Relaxed structures: amorphous Fe84B10Si6

A learned potential made each cell by melting and quenching, and DFT then relaxed it at 0 K.

A cell of the glass, with its volume free (10 B, 84 Fe and 6 Si atoms), relaxed in r2SCAN:
100
Lattice="10.4391 0 0 0 10.4391 0 0 0 10.4391" pbc="T T T"
B 4.277 6.721 0.173
Fe 2.472 8.279 0.167
Fe 1.397 3.914 0.306
Fe 8.237 8.825 0.326
Fe 6.558 7.016 0.357
Fe 9.327 0.851 0.553
Fe 3.664 4.459 0.554
Fe 4.907 8.961 0.627
B 2.637 6.229 0.739
B 10.253 7.525 0.739
Fe 7.411 2.812 0.855
Fe 2.86 0.302 1.157
Fe 7.055 0.406 1.171
Fe 5.811 4.883 1.158
Fe 0.942 1.749 1.346
Fe 5.124 2.598 1.435
Fe 8.075 5.083 1.421
Fe 0.367 9.371 1.427
Si 9.631 3.265 1.518
Fe 10.425 5.481 1.541
Fe 1.39 7.302 2.101
Fe 2.906 2.695 2.169
Fe 4.184 6.905 2.205
Fe 4.867 0.242 2.295
Fe 6.623 8.539 2.261
Fe 8.92 7.289 2.355
Fe 2.219 5.049 2.503
B 6.54 1.783 2.729
Fe 8.713 9.737 2.673
Fe 2.786 9.132 2.907
Fe 6.625 6.293 3.142
Fe 8.612 1.882 3.183
Fe 4.434 4.505 3.158
Fe 0.234 0.442 3.253
Fe 6.722 3.786 3.324
Fe 0.509 3.232 3.58
Fe 6.662 0.031 3.775
Fe 8.888 4.867 3.75
Fe 2.348 1.064 3.88
Fe 4.708 2.049 3.872
Fe 0.536 6.015 3.963
Fe 4.968 8.437 4.077
Fe 0.103 8.542 4.085
Fe 2.778 6.929 4.222
B 4.217 10.431 4.218
Fe 2.69 3.505 4.569
Fe 7.637 8.201 4.639
B 10.276 1.632 4.885
Fe 4.947 6.039 4.948
Fe 8.727 0.153 5.047
Fe 6.699 2.141 5.125
Fe 2.949 9.225 5.359
Fe 8.852 3.029 5.617
Fe 7.185 5.247 5.602
Si 9.191 6.695 5.598
Fe 4.837 3.664 5.792
Fe 5.673 10.239 5.812
Fe 0.922 10.351 5.766
Fe 3.611 1.302 5.898
Fe 0.047 4.734 5.908
Fe 1.127 7.329 5.964
Fe 1.175 2.593 6.23
Fe 2.716 5.14 6.24
Fe 5.866 7.804 6.451
Fe 3.547 7.229 6.746
Fe 9.781 8.785 6.762
Si 7.61 9.361 6.845
Fe 9.743 1.214 7.018
Fe 7.178 1.154 7.246
Si 6.721 3.463 7.303
Si 4.14 9.508 7.344
B 9.899 3.303 7.533
Fe 5.376 5.478 7.5
Fe 8.591 4.941 7.557
Fe 2.215 0.755 7.749
B 1.754 6.456 7.728
Fe 3.159 3.211 7.767
Fe 4.894 1.407 7.923
Fe 10.156 6.679 7.859
Fe 1.882 8.568 8.034
B 0.352 10.151 7.983
Fe 1.123 4.464 8.147
Fe 7.629 7.368 8.184
Fe 4.846 7.649 8.84
Fe 6.261 9.585 8.81
Fe 8.773 10.332 8.814
Fe 8.27 2.429 8.916
Fe 3.245 5.724 8.903
Fe 0.474 2.14 8.987
Fe 5.247 3.408 9.388
Fe 10.274 8.569 9.387
Fe 3.601 10.069 9.413
Fe 7.176 4.846 9.463
Fe 9.633 4.251 9.712
B 5.237 5.6 9.655
Fe 1.029 6.337 9.822
Fe 1.205 0.029 9.89
Fe 3 2.078 9.932
Fe 8.899 6.51 10.056
Si 5.319 0.992 10.213

A cell of the glass, with its volume free (10 B, 84 Fe and 6 Si atoms), relaxed in r2SCAN:
100
Lattice="10.4198 0 0 0 10.4198 0 0 0 10.4198" pbc="T T T"
Fe 9.652 3.494 0.083
Fe 5.539 4.752 0.069
Fe 3.009 2.184 0.155
Fe 3.144 5.565 0.261
Fe 6.095 0.273 0.497
Fe 1.585 3.939 0.824
B 7.813 4.55 0.797
Fe 6.747 2.704 0.856
Fe 0.754 6.31 0.938
Fe 7.078 6.63 0.926
Fe 8.444 0.823 0.97
Fe 0.505 1.312 1.046
Fe 9.273 7.872 1.002
B 2.492 0.451 1.249
Fe 1.295 9.041 1.219
B 2.514 7.306 1.552
Fe 4.609 6.652 1.727
Fe 3.869 9.116 1.71
Fe 4.391 1.214 1.93
B 0.257 3.065 2.04
Fe 6.458 8.712 2.015
Fe 4.204 3.85 2.14
Fe 8.674 3.029 2.204
Fe 8.941 5.637 2.262
Fe 6.504 4.853 2.468
Fe 2.194 2.367 2.601
Fe 2.521 5.565 2.696
Fe 9.66 9.706 2.652
Fe 6.668 0.471 2.86
Si 6.11 2.703 3.135
B 6.277 6.855 3.06
Fe 0.537 7.486 3.06
Fe 0.394 4.692 3.321
B 4.853 7.958 3.286
Fe 2.06 10.376 3.297
Fe 8.245 7.772 3.369
Fe 2.816 7.939 3.516
Si 8.696 1.175 3.819
Fe 4.695 9.909 3.933
Fe 0.212 2.378 4.007
Fe 4.544 5.956 4.161
Fe 4.187 1.802 4.308
Fe 8.161 3.452 4.417
Fe 2.631 3.919 4.528
B 9.865 8.628 4.497
Fe 7.343 5.694 4.569
B 2.084 1.759 4.664
Fe 6.133 8.103 4.83
Fe 9.752 6.53 4.905
Fe 0.19 0.105 4.98
Fe 6.634 1.487 5.126
Fe 5.487 3.901 5.135
Fe 1.857 6.121 5.132
Fe 7.98 9.728 5.142
B 7.921 7.451 5.589
Fe 10.099 4.242 5.652
Fe 3.812 7.955 5.658
Fe 2.745 0.123 5.753
Fe 1.3 8.377 5.785
Fe 8.954 1.617 6.344
Fe 5.166 10.164 6.251
Fe 0.951 2.175 6.415
Fe 3.404 2.721 6.432
Fe 3.841 5.226 6.442
Fe 5.984 6.313 6.435
Fe 9.518 8.402 6.552
Fe 7.571 3.738 6.655
B 7.1 0.397 6.903
Si 1.655 4.388 7.028
Fe 8.309 5.972 7.088
Fe 5.676 2.052 7.197
Fe 7.123 8.5 7.215
Fe 0.163 6.275 7.277
Fe 0.706 0.003 7.428
Fe 2.459 6.767 7.634
Fe 5.624 4.331 7.842
Fe 4.849 8.128 7.787
Fe 2.842 9.252 7.781
Fe 9.737 3.759 7.979
Fe 8.679 10.128 7.996
Fe 3.412 1.166 8.145
Fe 5.807 10.285 8.548
Si 8.856 7.755 8.741
Fe 3.382 3.933 8.762
Si 4.439 6.134 8.815
Fe 0.756 8.168 8.799
Fe 1.388 2.648 8.868
Fe 6.789 6.494 8.935
Fe 7.489 1.622 8.964
Si 9.876 1.457 9.083
Fe 7.544 4.018 9.172
Fe 1.052 5.191 9.252
Fe 5.183 2.261 9.603
Fe 1.624 0.102 9.663
Fe 9.182 5.779 9.904
Fe 2.89 7.835 9.955
Fe 5.326 8.156 10.149
Fe 7.494 9.077 10.053
Fe 9.836 9.731 10.097
Fe 3.892 10.271 10.085

A cell of the glass, with its volume free (10 B, 84 Fe and 6 Si atoms), relaxed in r2SCAN:
100
Lattice="10.4314 0 0 0 10.4314 0 0 0 10.4314" pbc="T T T"
Fe 8.999 3.435 0.116
Fe 2.482 5.647 0.24
Fe 1.203 7.909 0.24
Fe 5.694 3.369 0.347
B 2.153 3.504 0.255
Fe 7.38 5.168 0.347
Fe 9.669 6.137 0.534
Fe 7.845 9.527 0.48
Fe 6.8 1.291 0.643
Fe 5.759 7.773 0.793
Fe 9.569 1.171 1.524
Fe 4.474 1.111 1.696
B 5.937 9.916 1.684
Fe 1.159 10.358 1.654
Fe 2.263 2.026 1.822
Fe 0.4 3.654 1.799
Fe 3.685 4.003 1.771
Fe 7.991 7.233 1.842
Fe 9.844 8.753 1.833
Fe 3.879 9.195 1.79
Fe 3.824 6.704 2.043
Fe 7.93 2.881 2.241
Fe 1.047 5.966 2.179
Fe 6.09 5.386 2.26
Fe 8.888 5.123 2.677
Fe 1.688 8.227 2.71
Si 5.651 2.918 2.795
Fe 7.742 10.371 2.784
Fe 6.242 8.387 3.1
B 8.977 1.468 3.523
B 8.422 8.51 3.496
Fe 2.535 0.077 3.578
Fe 0.655 1.874 3.741
Si 2.222 3.707 3.72
Fe 10.053 9.963 3.838
Fe 5.211 10.41 3.796
Fe 10.058 7.146 3.863
Fe 2.544 6.135 4.034
Si 5.269 6.568 4.125
Fe 4.479 4.461 4.191
Fe 3.654 8.311 4.199
Fe 3.899 2.041 4.427
Fe 7.001 4.414 4.355
Fe 7.065 1.745 4.475
Fe 9.183 3.351 4.476
Fe 7.563 6.909 4.593
Fe 0.498 4.909 4.745
B 8.965 5.475 4.762
Fe 1.4 8.598 5.129
Fe 7.622 9.442 5.31
Fe 9.34 1.216 5.547
B 3.823 6.343 5.72
Fe 1.237 0.465 5.756
Fe 5.469 8.346 5.803
Fe 3.416 10.147 5.82
Fe 5.577 0.641 6.119
Fe 1.138 2.78 6.107
Fe 3.091 4.286 6.115
B 8.004 2.837 6.217
Fe 1.78 6.562 6.206
Fe 5.836 3.103 6.29
Fe 5.645 5.623 6.295
Fe 9.748 6.95 6.291
Si 9.841 9.318 6.262
Fe 8.059 4.854 6.491
Fe 3.658 2 6.967
Fe 7.519 7.277 7.131
Fe 3.435 8.002 7.076
Fe 7.684 1.072 7.239
Fe 0.516 4.916 7.262
Fe 6.395 9.458 7.741
Fe 10.191 0.691 7.759
Fe 9.657 2.99 7.823
Fe 1.314 9.012 7.883
Fe 3.795 5.739 8.003
Fe 4.034 10.074 8.128
Fe 1.963 0.944 8.228
Fe 4.82 3.694 8.331
Fe 2.234 3.475 8.425
Si 6.46 5.441 8.481
Fe 5.378 7.554 8.474
Fe 8.707 9.264 8.451
Fe 5.684 1.47 8.604
Fe 7.347 3.258 8.561
Si 1.796 6.668 8.625
Fe 10.058 7.265 8.633
Fe 8.83 5.291 8.665
B 7.15 0.13 9.239
Fe 8.756 1.266 9.569
Fe 7.566 7.334 9.628
Fe 0.544 4.62 9.729
Fe 3.543 7.862 9.9
Fe 3.631 1.947 9.967
B 3.695 4.063 9.997
Fe 0.06 9.966 9.993
Fe 0.749 2.006 10.075
Fe 5.328 9.862 10.11
B 9.359 8.177 10.349
Fe 2.649 10.158 10.25
Fe 4.951 5.675 10.362

A cell of the glass, with its volume free (10 B, 84 Fe and 6 Si atoms), relaxed in r2SCAN:
100
Lattice="10.421 0 0 0 10.421 0 0 0 10.421" pbc="T T T"
Fe 8.831 6.728 0.029
Fe 9.572 9.196 0.034
Fe 8.738 4.453 0.083
Fe 2.761 7.517 0.101
Fe 6.837 3.114 0.324
Fe 3.48 9.867 0.323
Fe 5.124 1.428 0.495
Si 9.044 2.071 0.541
Fe 2.701 2.057 0.707
Fe 0.732 0.538 0.827
Fe 0.468 7.315 1.06
Fe 4.49 5.804 1.195
Fe 5.772 9.682 1.188
Fe 6.824 7.5 1.709
B 8.922 7.921 1.73
Fe 0.375 4.925 1.857
Si 2.86 4.059 1.967
Fe 6.537 4.767 1.999
Fe 7.975 9.755 2.077
Fe 2.36 6.322 2.279
Fe 6.842 1.533 2.361
Fe 8.675 3.484 2.354
Fe 2.167 8.742 2.384
Fe 0.912 2.706 2.527
Fe 4.943 3.042 2.545
Fe 4.363 7.91 2.515
Fe 10.313 9.238 2.55
Fe 4.22 0.471 2.588
Fe 9.539 1.158 2.583
Fe 8.582 5.947 2.605
Fe 1.605 0.505 3.169
Fe 0.256 6.861 3.63
Fe 6.015 9.238 3.695
Fe 4.234 5.323 3.788
Fe 6.338 6.552 3.776
Fe 8.423 8.204 3.874
Fe 3.108 2.049 4.126
Fe 1.823 4.584 4.136
Fe 9.895 4.396 4.203
Fe 7.045 4.179 4.316
Fe 8.328 2.115 4.438
Fe 5.726 1.294 4.465
Fe 2.69 7.094 4.488
Fe 3.537 9.58 4.547
Fe 9.847 0.027 4.683
B 4.827 7.739 4.708
Fe 1.14 8.869 4.838
Fe 0.404 2.231 4.998
B 1.78 0.544 5.228
Si 4.733 3.446 5.17
Fe 8.52 6.139 5.203
Fe 7.529 10.166 5.251
Fe 6.874 7.78 5.825
B 0.861 4.003 6.073
Fe 0.584 6.116 6.085
Fe 5.597 5.569 6.155
Fe 2.916 4.922 6.283
Fe 6.749 2.821 6.421
Fe 9.106 3.84 6.369
B 7.418 4.85 6.407
Fe 9.472 8.242 6.355
Fe 5.299 9.429 6.363
Fe 2.413 2.369 6.49
Fe 3.86 7.276 6.52
Fe 4.699 1.387 6.6
Fe 8.802 1.273 6.667
Fe 2.934 10.206 6.878
Fe 0.563 0.229 6.95
B 6.578 0.641 7.025
Fe 1.488 8.328 7.18
Fe 0.277 2.589 7.592
Fe 4.514 3.631 7.581
Fe 7.772 9.365 7.692
Fe 8.312 6.243 7.775
Fe 6.021 7.408 8.083
Fe 0.203 4.863 8.226
Si 2.293 6.287 8.156
B 10.14 9.148 8.245
B 7.67 0.91 8.366
Fe 6.688 4.48 8.36
Fe 3.704 8.559 8.522
Fe 6.05 2.1 8.699
Fe 8.506 2.845 8.69
Fe 2.425 3.607 8.703
Fe 3.793 1.418 8.839
B 8.922 8.007 8.759
Fe 4.419 5.792 8.874
Fe 0.319 7.17 8.936
Fe 5.572 10.031 8.927
Fe 9.692 0.72 9.041
Si 1.548 1.334 9.034
Fe 1.453 9.435 9.402
Fe 7.272 8.478 9.971
Fe 0.498 3.25 10.245
Fe 4.497 3.729 10.229
Fe 6.574 5.889 10.196
Fe 7.487 0.537 10.341
B 0.079 5.494 10.273
Fe 2.09 5.273 10.38
Si 5.061 7.789 10.359
